Relaxed structures from a DFT study of the reaction Te (adatom) + Si (top layer) → Te (top layer) + Si (adatom) (an adatom's exchange into the top layer) on clean Si(001)-2×1, strained by −3.0% in its plane

They can include metastable forms and reference structures, such as a clean host or a free molecule. Learned potentials proposed many of the starting structures, and made any amorphous part.

A slab (H32Si112Te), relaxed in r2SCAN+rVV10 with the first 64 atoms held:
145
Lattice="14.9135 0 0 0 14.9135 0 0 0 25" pbc="T T F"
H 1.864 0.753 6
H 5.593 0.753 6
H 9.321 0.753 6
H 13.049 0.753 6
H 1.864 2.975 6
H 5.593 2.975 6
H 9.321 2.975 6
H 13.049 2.975 6
H 1.864 4.482 6
H 5.593 4.482 6
H 9.321 4.482 6
H 13.049 4.482 6
H 1.864 6.704 6
H 5.593 6.704 6
H 9.321 6.704 6
H 13.049 6.704 6
H 1.864 8.21 6
H 5.593 8.21 6
H 9.321 8.21 6
H 13.049 8.21 6
H 1.864 10.432 6
H 5.593 10.432 6
H 9.321 10.432 6
H 13.049 10.432 6
H 1.864 11.938 6
H 5.593 11.938 6
H 9.321 11.938 6
H 13.049 11.938 6
H 1.864 14.16 6
H 5.593 14.16 6
H 9.321 14.16 6
H 13.049 14.16 6
Si 1.864 1.864 6.993
Si 5.593 1.864 6.993
Si 9.321 1.864 6.993
Si 13.049 1.864 6.993
Si 1.864 5.593 6.993
Si 5.593 5.593 6.993
Si 9.321 5.593 6.993
Si 13.049 5.593 6.993
Si 1.864 9.321 6.993
Si 5.593 9.321 6.993
Si 9.321 9.321 6.993
Si 13.049 9.321 6.993
Si 1.864 13.049 6.993
Si 5.593 13.049 6.993
Si 9.321 13.049 6.993
Si 13.049 13.049 6.993
Si 0 1.864 8.38
Si 3.728 1.864 8.38
Si 7.457 1.864 8.38
Si 11.185 1.864 8.38
Si 0 5.593 8.38
Si 3.728 5.593 8.38
Si 7.457 5.593 8.38
Si 11.185 5.593 8.38
Si 0 9.321 8.38
Si 3.728 9.321 8.38
Si 7.457 9.321 8.38
Si 11.185 9.321 8.38
Si 0 13.049 8.38
Si 3.728 13.049 8.38
Si 7.457 13.049 8.38
Si 11.185 13.049 8.38
Si 11.238 11.201 9.743
Si 3.781 0.001 9.767
Si 14.883 0.002 9.761
Si 3.749 3.733 9.777
Si 7.392 3.732 9.781
Si 11.17 3.734 9.789
Si 14.839 3.731 9.772
Si 3.786 7.448 9.757
Si 11.274 7.443 9.751
Si 7.445 7.452 9.765
Si 14.91 7.456 9.764
Si 3.745 11.191 9.755
Si 7.403 11.188 9.762
Si 14.864 11.188 9.768
Si 7.437 14.903 9.78
Si 11.217 14.904 9.791
Si 9.376 7.376 11.028
Si 9.334 11.204 11.014
Si 1.873 0.007 11.058
Si 1.832 3.732 11.062
Si 9.266 3.751 11.125
Si 1.898 7.459 11.07
Si 1.851 11.179 11.066
Si 9.32 14.868 11.13
Si 5.611 0.015 11.245
Si 13.067 0.017 11.243
Si 5.608 7.427 11.221
Si 13.097 7.45 11.236
Si 5.561 11.197 11.221
Si 13.035 11.195 11.241
Si 13.003 3.743 11.25
Si 5.566 3.751 11.27
Si 9.452 9.301 12.249
Si 9.288 1.849 12.449
Si 1.848 1.867 12.426
Si 1.854 5.593 12.431
Si 1.902 9.322 12.441
Si 1.847 13.054 12.412
Si 9.266 5.614 12.535
Si 9.284 12.96 12.522
Si 5.56 9.31 12.594
Si 13.093 9.322 12.646
Si 5.577 1.874 12.684
Si 13.033 1.878 12.681
Si 5.614 5.612 12.728
Si 13.025 5.604 12.69
Si 5.549 13.057 12.661
Si 13.057 13.067 12.67
Si 7.631 9.284 13.607
Si 11.133 9.178 13.9
Si 3.621 1.752 13.976
Si 11.07 1.814 13.972
Si 0.072 1.988 13.981
Si 7.511 2.019 14.009
Si 0.073 5.48 13.978
Si 3.633 5.717 13.979
Si 11.093 5.782 14.025
Si 3.683 9.198 14.004
Si 0.111 9.435 13.969
Si 0.088 12.933 13.976
Si 7.44 12.975 14.044
Si 3.609 13.178 13.966
Si 11.134 13.219 14.019
Si 7.525 5.64 14.126
Si 0.984 0.008 14.719
Si 2.725 3.738 14.723
Si 10.179 3.805 14.738
Si 0.998 7.452 14.724
Si 2.75 11.178 14.715
Si 10.371 11.182 14.688
Si 8.412 0.041 14.764
Si 8.057 10.973 15.121
Si 8.243 7.672 15.151
Si 3.185 0.005 15.517
Si 10.624 0.062 15.502
Si 0.521 3.735 15.513
Si 7.983 3.776 15.52
Si 3.2 7.452 15.528
Si 10.635 7.541 15.534
Si 0.545 11.181 15.508
Te 7.332 9.363 16.976

A slab (H32Si112Te), relaxed in r2SCAN+rVV10 with the first 64 atoms held:
145
Lattice="14.9135 0 0 0 14.9135 0 0 0 25" pbc="T T F"
H 1.864 0.753 6
H 5.593 0.753 6
H 9.321 0.753 6
H 13.049 0.753 6
H 1.864 2.975 6
H 5.593 2.975 6
H 9.321 2.975 6
H 13.049 2.975 6
H 1.864 4.482 6
H 5.593 4.482 6
H 9.321 4.482 6
H 13.049 4.482 6
H 1.864 6.704 6
H 5.593 6.704 6
H 9.321 6.704 6
H 13.049 6.704 6
H 1.864 8.21 6
H 5.593 8.21 6
H 9.321 8.21 6
H 13.049 8.21 6
H 1.864 10.432 6
H 5.593 10.432 6
H 9.321 10.432 6
H 13.049 10.432 6
H 1.864 11.938 6
H 5.593 11.938 6
H 9.321 11.938 6
H 13.049 11.938 6
H 1.864 14.16 6
H 5.593 14.16 6
H 9.321 14.16 6
H 13.049 14.16 6
Si 1.864 1.864 6.993
Si 5.593 1.864 6.993
Si 9.321 1.864 6.993
Si 13.049 1.864 6.993
Si 1.864 5.593 6.993
Si 5.593 5.593 6.993
Si 9.321 5.593 6.993
Si 13.049 5.593 6.993
Si 1.864 9.321 6.993
Si 5.593 9.321 6.993
Si 9.321 9.321 6.993
Si 13.049 9.321 6.993
Si 1.864 13.049 6.993
Si 5.593 13.049 6.993
Si 9.321 13.049 6.993
Si 13.049 13.049 6.993
Si 0 1.864 8.38
Si 3.728 1.864 8.38
Si 7.457 1.864 8.38
Si 11.185 1.864 8.38
Si 0 5.593 8.38
Si 3.728 5.593 8.38
Si 7.457 5.593 8.38
Si 11.185 5.593 8.38
Si 0 9.321 8.38
Si 3.728 9.321 8.38
Si 7.457 9.321 8.38
Si 11.185 9.321 8.38
Si 0 13.049 8.38
Si 3.728 13.049 8.38
Si 7.457 13.049 8.38
Si 11.185 13.049 8.38
Si 7.405 11.202 9.744
Si 3.758 0.002 9.761
Si 14.861 0.001 9.768
Si 3.803 3.73 9.772
Si 7.471 3.734 9.789
Si 11.249 3.732 9.782
Si 14.893 3.732 9.777
Si 7.368 7.443 9.751
Si 14.856 7.448 9.757
Si 3.732 7.456 9.764
Si 11.197 7.452 9.766
Si 3.778 11.188 9.768
Si 11.239 11.188 9.762
Si 14.897 11.191 9.755
Si 7.425 14.904 9.791
Si 11.204 14.903 9.78
Si 9.266 7.375 11.027
Si 9.309 11.204 11.014
Si 1.855 0.007 11.058
Si 1.896 3.732 11.062
Si 9.375 3.751 11.125
Si 1.83 7.459 11.07
Si 1.878 11.18 11.066
Si 9.321 14.866 11.131
Si 5.574 0.018 11.243
Si 13.031 0.015 11.245
Si 13.034 7.427 11.221
Si 5.545 7.45 11.236
Si 5.607 11.196 11.242
Si 13.082 11.196 11.221
Si 5.638 3.743 11.251
Si 13.076 3.751 11.27
Si 9.191 9.299 12.247
Si 9.353 1.848 12.447
Si 1.88 1.867 12.426
Si 1.874 5.593 12.431
Si 1.827 9.322 12.441
Si 1.881 13.054 12.412
Si 9.375 5.614 12.537
Si 9.357 12.959 12.525
Si 5.549 9.322 12.647
Si 13.083 9.31 12.595
Si 5.608 1.879 12.682
Si 13.065 1.874 12.684
Si 5.617 5.604 12.69
Si 13.027 5.612 12.727
Si 5.584 13.068 12.669
Si 13.093 13.056 12.661
Si 11.011 9.285 13.606
Si 7.511 9.179 13.898
Si 0.107 1.748 13.977
Si 7.572 1.815 13.971
Si 3.656 1.992 13.982
Si 11.129 2.02 14.007
Si 3.655 5.483 13.977
Si 0.095 5.713 13.978
Si 7.547 5.783 14.027
Si 0.046 9.194 14.005
Si 3.618 9.439 13.97
Si 3.64 12.937 13.976
Si 11.202 12.976 14.046
Si 0.119 13.173 13.965
Si 7.506 13.22 14.021
Si 11.117 5.641 14.126
Si 2.745 0.011 14.72
Si 1.002 3.734 14.723
Si 8.462 3.806 14.739
Si 2.731 7.455 14.724
Si 0.978 11.174 14.716
Si 8.271 11.183 14.687
Si 10.229 0.042 14.764
Si 10.585 10.974 15.122
Si 10.397 7.673 15.15
Si 0.543 0.001 15.516
Si 8.018 0.063 15.501
Si 3.205 3.739 15.513
Si 10.658 3.776 15.518
Si 0.528 7.448 15.528
Si 8.006 7.543 15.536
Si 3.184 11.185 15.508
Te 11.305 9.365 16.978

A slab (H32Si112Te), relaxed in r2SCAN+rVV10 with the first 64 atoms held:
145
Lattice="14.9135 0 0 0 14.9135 0 0 0 25" pbc="T T F"
H 1.864 0.753 6
H 5.593 0.753 6
H 9.321 0.753 6
H 13.049 0.753 6
H 1.864 2.975 6
H 5.593 2.975 6
H 9.321 2.975 6
H 13.049 2.975 6
H 1.864 4.482 6
H 5.593 4.482 6
H 9.321 4.482 6
H 13.049 4.482 6
H 1.864 6.704 6
H 5.593 6.704 6
H 9.321 6.704 6
H 13.049 6.704 6
H 1.864 8.21 6
H 5.593 8.21 6
H 9.321 8.21 6
H 13.049 8.21 6
H 1.864 10.432 6
H 5.593 10.432 6
H 9.321 10.432 6
H 13.049 10.432 6
H 1.864 11.938 6
H 5.593 11.938 6
H 9.321 11.938 6
H 13.049 11.938 6
H 1.864 14.16 6
H 5.593 14.16 6
H 9.321 14.16 6
H 13.049 14.16 6
Si 1.864 1.864 6.993
Si 5.593 1.864 6.993
Si 9.321 1.864 6.993
Si 13.049 1.864 6.993
Si 1.864 5.593 6.993
Si 5.593 5.593 6.993
Si 9.321 5.593 6.993
Si 13.049 5.593 6.993
Si 1.864 9.321 6.993
Si 5.593 9.321 6.993
Si 9.321 9.321 6.993
Si 13.049 9.321 6.993
Si 1.864 13.049 6.993
Si 5.593 13.049 6.993
Si 9.321 13.049 6.993
Si 13.049 13.049 6.993
Si 0 1.864 8.38
Si 3.728 1.864 8.38
Si 7.457 1.864 8.38
Si 11.185 1.864 8.38
Si 0 5.593 8.38
Si 3.728 5.593 8.38
Si 7.457 5.593 8.38
Si 11.185 5.593 8.38
Si 0 9.321 8.38
Si 3.728 9.321 8.38
Si 7.457 9.321 8.38
Si 11.185 9.321 8.38
Si 0 13.049 8.38
Si 3.728 13.049 8.38
Si 7.457 13.049 8.38
Si 11.185 13.049 8.38
Si 11.262 0.005 9.786
Si 14.888 0.004 9.779
Si 3.731 3.728 9.756
Si 7.398 3.729 9.758
Si 11.238 3.728 9.764
Si 14.855 3.729 9.774
Si 3.754 7.463 9.757
Si 7.452 7.459 9.759
Si 11.263 7.451 9.785
Si 14.888 7.453 9.779
Si 3.741 11.185 9.761
Si 7.392 11.185 9.768
Si 11.203 11.185 9.775
Si 14.849 11.185 9.768
Si 3.754 14.907 9.757
Si 7.451 14.911 9.758
Si 9.32 3.727 11.026
Si 1.869 0.014 11.091
Si 1.838 3.728 11.074
Si 1.869 7.443 11.091
Si 9.355 7.457 11.077
Si 1.839 11.186 11.06
Si 9.289 11.183 11.072
Si 9.354 14.91 11.077
Si 5.559 3.728 11.207
Si 5.607 7.506 11.176
Si 5.558 11.186 11.235
Si 5.607 14.865 11.176
Si 13.086 0.031 11.296
Si 13.037 3.728 11.279
Si 13.085 7.425 11.297
Si 13.022 11.185 11.257
Si 9.35 1.894 12.412
Si 9.35 5.558 12.413
Si 1.859 9.327 12.426
Si 9.316 9.318 12.448
Si 1.859 13.044 12.425
Si 9.317 13.048 12.446
Si 1.87 1.88 12.453
Si 1.869 5.577 12.453
Si 5.527 1.808 12.552
Si 5.526 5.65 12.553
Si 5.574 9.327 12.66
Si 13.07 9.318 12.693
Si 5.574 13.044 12.661
Si 13.07 13.052 12.693
Si 13.099 1.906 12.767
Si 13.097 5.551 12.768
Si 7.466 1.859 13.806
Si 7.466 5.601 13.806
Si 3.657 1.762 13.919
Si 3.656 5.697 13.919
Si 11.076 1.796 14.031
Si 11.077 5.666 14.034
Si 3.637 9.206 13.973
Si 11.106 9.215 13.986
Si 0.107 9.433 13.999
Si 7.513 9.455 13.982
Si 0.108 12.935 13.999
Si 7.515 12.919 13.98
Si 3.637 13.167 13.973
Si 11.106 13.16 13.985
Si 0.17 2.045 14.086
Si 0.169 5.411 14.086
Si 1.036 0.01 14.716
Si 1.036 7.445 14.717
Si 8.428 7.49 14.723
Si 2.745 11.187 14.729
Si 10.19 11.188 14.737
Si 8.43 14.884 14.723
Si 10.125 3.73 14.899
Si 3.456 3.73 15.105
Si 7.644 3.73 15.141
Si 3.244 0.022 15.474
Si 10.627 0 15.508
Si 3.244 7.437 15.476
Si 10.625 7.463 15.507
Si 0.546 11.184 15.534
Si 7.979 11.187 15.519
Si 0.883 3.728 15.664
Te 5.59 3.727 16.763

A slab (H32Si112Te), relaxed in r2SCAN+rVV10 with the first 64 atoms held:
145
Lattice="14.9135 0 0 0 14.9135 0 0 0 25" pbc="T T F"
H 1.864 0.753 6
H 5.593 0.753 6
H 9.321 0.753 6
H 13.049 0.753 6
H 1.864 2.975 6
H 5.593 2.975 6
H 9.321 2.975 6
H 13.049 2.975 6
H 1.864 4.482 6
H 5.593 4.482 6
H 9.321 4.482 6
H 13.049 4.482 6
H 1.864 6.704 6
H 5.593 6.704 6
H 9.321 6.704 6
H 13.049 6.704 6
H 1.864 8.21 6
H 5.593 8.21 6
H 9.321 8.21 6
H 13.049 8.21 6
H 1.864 10.432 6
H 5.593 10.432 6
H 9.321 10.432 6
H 13.049 10.432 6
H 1.864 11.938 6
H 5.593 11.938 6
H 9.321 11.938 6
H 13.049 11.938 6
H 1.864 14.16 6
H 5.593 14.16 6
H 9.321 14.16 6
H 13.049 14.16 6
Si 1.864 1.864 6.993
Si 5.593 1.864 6.993
Si 9.321 1.864 6.993
Si 13.049 1.864 6.993
Si 1.864 5.593 6.993
Si 5.593 5.593 6.993
Si 9.321 5.593 6.993
Si 13.049 5.593 6.993
Si 1.864 9.321 6.993
Si 5.593 9.321 6.993
Si 9.321 9.321 6.993
Si 13.049 9.321 6.993
Si 1.864 13.049 6.993
Si 5.593 13.049 6.993
Si 9.321 13.049 6.993
Si 13.049 13.049 6.993
Si 0 1.864 8.38
Si 3.728 1.864 8.38
Si 7.457 1.864 8.38
Si 11.185 1.864 8.38
Si 0 5.593 8.38
Si 3.728 5.593 8.38
Si 7.457 5.593 8.38
Si 11.185 5.593 8.38
Si 0 9.321 8.38
Si 3.728 9.321 8.38
Si 7.457 9.321 8.38
Si 11.185 9.321 8.38
Si 0 13.049 8.38
Si 3.728 13.049 8.38
Si 7.457 13.049 8.38
Si 11.185 13.049 8.38
Si 3.734 0.002 9.758
Si 7.432 0.006 9.757
Si 3.795 3.728 9.768
Si 7.445 3.728 9.761
Si 11.25 3.728 9.768
Si 14.895 3.729 9.775
Si 3.734 7.454 9.758
Si 7.431 7.451 9.757
Si 11.21 7.461 9.78
Si 14.835 7.462 9.785
Si 3.79 11.185 9.758
Si 7.455 11.185 9.757
Si 11.243 11.185 9.774
Si 14.861 11.185 9.764
Si 11.211 14.909 9.779
Si 14.836 14.908 9.785
Si 1.866 11.185 11.024
Si 1.83 0.003 11.076
Si 1.897 3.728 11.069
Si 9.346 3.728 11.059
Si 1.83 7.453 11.076
Si 9.314 7.473 11.091
Si 9.348 11.185 11.075
Si 9.315 14.896 11.09
Si 5.579 0.049 11.175
Si 5.628 3.729 11.235
Si 5.578 7.408 11.175
Si 5.628 11.186 11.208
Si 13.077 3.729 11.257
Si 13.013 7.488 11.297
Si 13.061 11.186 11.279
Si 13.013 14.883 11.297
Si 1.871 1.864 12.445
Si 9.328 1.868 12.422
Si 1.87 5.592 12.446
Si 9.326 5.588 12.424
Si 1.839 9.352 12.41
Si 1.839 13.018 12.41
Si 9.32 9.337 12.454
Si 9.319 13.033 12.455
Si 5.662 9.264 12.554
Si 5.661 13.108 12.553
Si 5.613 1.87 12.66
Si 13.03 1.862 12.694
Si 5.613 5.588 12.66
Si 13.029 5.596 12.693
Si 13 9.363 12.768
Si 12.998 13.008 12.766
Si 3.722 9.316 13.806
Si 3.722 13.058 13.806
Si 7.532 9.219 13.919
Si 7.531 13.152 13.92
Si 7.552 1.745 13.97
Si 0.082 1.755 13.983
Si 3.673 1.998 13.979
Si 11.078 1.976 13.998
Si 3.673 5.463 13.978
Si 11.078 5.482 13.999
Si 0.08 5.699 13.983
Si 7.55 5.712 13.973
Si 0.11 9.247 14.029
Si 0.109 13.12 14.028
Si 11.017 9.506 14.088
Si 11.017 12.865 14.088
Si 2.758 0.034 14.722
Si 1.001 3.727 14.733
Si 8.444 3.729 14.723
Si 2.758 7.427 14.723
Si 10.152 7.471 14.715
Si 10.152 14.901 14.716
Si 1.068 11.184 14.885
Si 3.551 11.187 15.142
Si 7.738 11.185 15.106
Si 0.56 0.002 15.503
Si 3.211 3.73 15.517
Si 10.641 3.729 15.531
Si 0.56 7.452 15.504
Si 7.944 7.48 15.477
Si 7.944 14.892 15.475
Si 10.31 11.186 15.676
Te 5.604 11.186 16.764

A slab (H32Si112Te), relaxed in r2SCAN+rVV10 with the first 64 atoms held:
145
Lattice="14.9135 0 0 0 14.9135 0 0 0 25" pbc="T T F"
H 1.864 0.753 6
H 5.593 0.753 6
H 9.321 0.753 6
H 13.049 0.753 6
H 1.864 2.975 6
H 5.593 2.975 6
H 9.321 2.975 6
H 13.049 2.975 6
H 1.864 4.482 6
H 5.593 4.482 6
H 9.321 4.482 6
H 13.049 4.482 6
H 1.864 6.704 6
H 5.593 6.704 6
H 9.321 6.704 6
H 13.049 6.704 6
H 1.864 8.21 6
H 5.593 8.21 6
H 9.321 8.21 6
H 13.049 8.21 6
H 1.864 10.432 6
H 5.593 10.432 6
H 9.321 10.432 6
H 13.049 10.432 6
H 1.864 11.938 6
H 5.593 11.938 6
H 9.321 11.938 6
H 13.049 11.938 6
H 1.864 14.16 6
H 5.593 14.16 6
H 9.321 14.16 6
H 13.049 14.16 6
Si 1.864 1.864 6.993
Si 5.593 1.864 6.993
Si 9.321 1.864 6.993
Si 13.049 1.864 6.993
Si 1.864 5.593 6.993
Si 5.593 5.593 6.993
Si 9.321 5.593 6.993
Si 13.049 5.593 6.993
Si 1.864 9.321 6.993
Si 5.593 9.321 6.993
Si 9.321 9.321 6.993
Si 13.049 9.321 6.993
Si 1.864 13.049 6.993
Si 5.593 13.049 6.993
Si 9.321 13.049 6.993
Si 13.049 13.049 6.993
Si 0 1.864 8.38
Si 3.728 1.864 8.38
Si 7.457 1.864 8.38
Si 11.185 1.864 8.38
Si 0 5.593 8.38
Si 3.728 5.593 8.38
Si 7.457 5.593 8.38
Si 11.185 5.593 8.38
Si 0 9.321 8.38
Si 3.728 9.321 8.38
Si 7.457 9.321 8.38
Si 11.185 9.321 8.38
Si 0 13.049 8.38
Si 3.728 13.049 8.38
Si 7.457 13.049 8.38
Si 11.185 13.049 8.38
Si 3.783 0.003 9.765
Si 7.435 0.003 9.76
Si 11.245 0.001 9.768
Si 14.894 0.001 9.763
Si 3.751 3.728 9.769
Si 7.398 3.729 9.773
Si 11.202 3.728 9.768
Si 14.852 3.728 9.77
Si 3.783 7.454 9.765
Si 7.435 7.455 9.76
Si 11.245 7.456 9.768
Si 14.894 7.455 9.763
Si 3.75 11.185 9.768
Si 7.413 11.185 9.777
Si 11.206 11.185 9.771
Si 14.848 11.185 9.773
Si 1.884 0.001 11.063
Si 9.337 -0.001 11.057
Si 1.843 3.728 11.064
Si 9.299 3.728 11.074
Si 1.884 7.456 11.063
Si 9.337 7.458 11.057
Si 1.842 11.185 11.064
Si 9.31 11.185 11.089
Si 5.616 0.012 11.232
Si 13.081 0.002 11.24
Si 13.02 3.728 11.246
Si 5.616 7.445 11.233
Si 13.081 7.454 11.241
Si 5.574 11.185 11.243
Si 5.568 3.728 11.253
Si 13.019 11.185 11.259
Si 1.867 1.864 12.427
Si 9.328 1.857 12.431
Si 1.866 5.593 12.426
Si 9.328 5.6 12.43
Si 1.863 9.32 12.427
Si 9.356 9.306 12.434
Si 1.863 13.05 12.426
Si 9.356 13.065 12.433
Si 5.599 1.861 12.683
Si 13.051 1.864 12.674
Si 5.598 5.595 12.684
Si 13.051 5.593 12.675
Si 5.569 9.307 12.655
Si 13.048 9.306 12.679
Si 5.568 13.063 12.655
Si 13.048 13.064 12.68
Si 7.528 9.299 13.936
Si 7.528 13.069 13.935
Si 3.643 1.746 13.979
Si 11.105 1.744 13.985
Si 0.089 1.98 13.977
Si 7.553 1.987 13.989
Si 0.09 5.474 13.977
Si 7.554 5.468 13.988
Si 3.642 5.713 13.979
Si 11.104 5.715 13.984
Si 3.636 9.198 13.979
Si 11.1 9.184 13.983
Si 0.087 9.436 13.976
Si 0.087 12.932 13.976
Si 3.635 13.175 13.979
Si 11.099 13.188 13.982
Si 2.738 3.729 14.72
Si 10.199 3.729 14.714
Si 0.993 7.456 14.722
Si 2.74 11.187 14.717
Si 0.993 14.912 14.722
Si 8.523 0.055 14.762
Si 8.524 7.399 14.763
Si 10.574 11.186 15.034
Si 8.236 11.184 15.071
Si 3.196 0.004 15.52
Si 0.536 3.727 15.513
Si 8 3.728 15.519
Si 3.196 7.455 15.52
Si 0.538 11.184 15.51
Si 10.717 0.006 15.553
Si 10.719 7.452 15.553
Te 9.399 11.185 17.286

A slab (H32Si112Te), relaxed in r2SCAN+rVV10 with the first 64 atoms held:
145
Lattice="14.9135 0 0 0 14.9135 0 0 0 25" pbc="T T F"
H 1.864 0.753 6
H 5.593 0.753 6
H 9.321 0.753 6
H 13.049 0.753 6
H 1.864 2.975 6
H 5.593 2.975 6
H 9.321 2.975 6
H 13.049 2.975 6
H 1.864 4.482 6
H 5.593 4.482 6
H 9.321 4.482 6
H 13.049 4.482 6
H 1.864 6.704 6
H 5.593 6.704 6
H 9.321 6.704 6
H 13.049 6.704 6
H 1.864 8.21 6
H 5.593 8.21 6
H 9.321 8.21 6
H 13.049 8.21 6
H 1.864 10.432 6
H 5.593 10.432 6
H 9.321 10.432 6
H 13.049 10.432 6
H 1.864 11.938 6
H 5.593 11.938 6
H 9.321 11.938 6
H 13.049 11.938 6
H 1.864 14.16 6
H 5.593 14.16 6
H 9.321 14.16 6
H 13.049 14.16 6
Si 1.864 1.864 6.993
Si 5.593 1.864 6.993
Si 9.321 1.864 6.993
Si 13.049 1.864 6.993
Si 1.864 5.593 6.993
Si 5.593 5.593 6.993
Si 9.321 5.593 6.993
Si 13.049 5.593 6.993
Si 1.864 9.321 6.993
Si 5.593 9.321 6.993
Si 9.321 9.321 6.993
Si 13.049 9.321 6.993
Si 1.864 13.049 6.993
Si 5.593 13.049 6.993
Si 9.321 13.049 6.993
Si 13.049 13.049 6.993
Si 0 1.864 8.38
Si 3.728 1.864 8.38
Si 7.457 1.864 8.38
Si 11.185 1.864 8.38
Si 0 5.593 8.38
Si 3.728 5.593 8.38
Si 7.457 5.593 8.38
Si 11.185 5.593 8.38
Si 0 9.321 8.38
Si 3.728 9.321 8.38
Si 7.457 9.321 8.38
Si 11.185 9.321 8.38
Si 0 13.049 8.38
Si 3.728 13.049 8.38
Si 7.457 13.049 8.38
Si 11.185 13.049 8.38
Si 3.741 0 9.761
Si 7.391 0 9.768
Si 11.203 0 9.774
Si 14.848 0 9.768
Si 3.754 3.722 9.757
Si 7.451 3.726 9.759
Si 11.263 3.734 9.786
Si 14.888 3.732 9.779
Si 3.731 7.457 9.756
Si 7.397 7.457 9.758
Si 11.238 7.457 9.764
Si 14.856 7.457 9.774
Si 3.754 11.191 9.757
Si 7.451 11.188 9.759
Si 11.263 11.18 9.785
Si 14.888 11.181 9.779
Si 9.32 7.457 11.025
Si 1.838 0 11.058
Si 9.289 0 11.07
Si 1.87 3.744 11.09
Si 9.355 3.726 11.077
Si 1.838 7.457 11.074
Si 1.87 11.17 11.09
Si 9.355 11.189 11.076
Si 5.557 0 11.236
Si 5.606 3.679 11.176
Si 5.558 7.456 11.208
Si 5.607 11.234 11.176
Si 13.022 -0.001 11.257
Si 13.086 3.758 11.297
Si 13.038 7.456 11.279
Si 13.085 11.154 11.297
Si 1.858 1.859 12.424
Si 9.315 1.865 12.445
Si 9.348 5.625 12.412
Si 9.347 9.291 12.41
Si 1.858 13.055 12.424
Si 9.315 13.05 12.446
Si 1.868 5.608 12.453
Si 1.867 9.306 12.453
Si 5.525 5.535 12.553
Si 5.525 9.378 12.554
Si 5.573 1.858 12.661
Si 13.069 1.866 12.694
Si 13.069 13.046 12.693
Si 5.573 13.055 12.66
Si 13.1 5.633 12.766
Si 13.097 9.279 12.768
Si 7.465 5.584 13.806
Si 7.465 9.327 13.807
Si 3.655 5.491 13.92
Si 3.654 9.424 13.92
Si 0.107 1.75 13.999
Si 7.514 1.731 13.98
Si 3.635 1.982 13.971
Si 11.103 1.972 13.983
Si 11.077 5.521 14.031
Si 11.074 9.393 14.03
Si 3.635 12.932 13.972
Si 11.105 12.941 13.985
Si 0.107 13.16 13.999
Si 7.513 13.18 13.979
Si 0.169 5.772 14.085
Si 0.168 9.138 14.086
Si 2.741 0 14.725
Si 10.184 0 14.733
Si 1.035 3.738 14.715
Si 8.428 3.695 14.723
Si 1.035 11.172 14.715
Si 8.428 11.215 14.723
Si 10.12 7.456 14.89
Si 3.453 7.457 15.107
Si 7.637 7.455 15.142
Si 3.243 3.749 15.475
Si 10.625 3.724 15.504
Si 3.242 11.165 15.476
Si 10.626 11.188 15.505
Si 0.544 14.912 15.533
Si 7.975 14.912 15.519
Si 0.88 7.455 15.665
Te 5.585 7.456 16.765
